Relaxed point defects in Ti3Nb2Ge3 (P3)

Each is one defect in a periodic cell, named by the atoms that it adds and removes. Nearby atoms may have rearranged, and its site needn't be the most stable one. Unless it was free, the lattice is the bulk crystal's, which may come from another functional.

One interstitial He atom (Ge6HeNb4Ti6, net moment 2.2 μB), relaxed in r2SCAN with the lattice free:
17
Lattice="0 -0.0001 5.2608 7.6288 0.0001 0 -11.4433 6.6071 -5.261" pbc="T T T"
Ge -6.744 6.59 -5.204
Ge -5.328 4.014 -2.623
Nb -2.877 4.984 -2.567
Ge -8.43 6.595 -2.623
Nb -3.81 2.206 -1.276
Ti -7.624 4.409 -1.274
Ti 2.021 0.014 -0.004
Ti -1.012 1.745 -0.003
Ti -4.81 4.86 -0.004
He 0.004 0.004 0.071
Ge 1.453 2.555 0.057
Ge -2.325 4.08 0.057
Ti -3.81 2.206 1.335
Ti -7.624 4.409 1.34
Ge -1.485 2.618 2.638
Nb 5.759 0.01 2.693
Nb 0.947 1.625 2.693
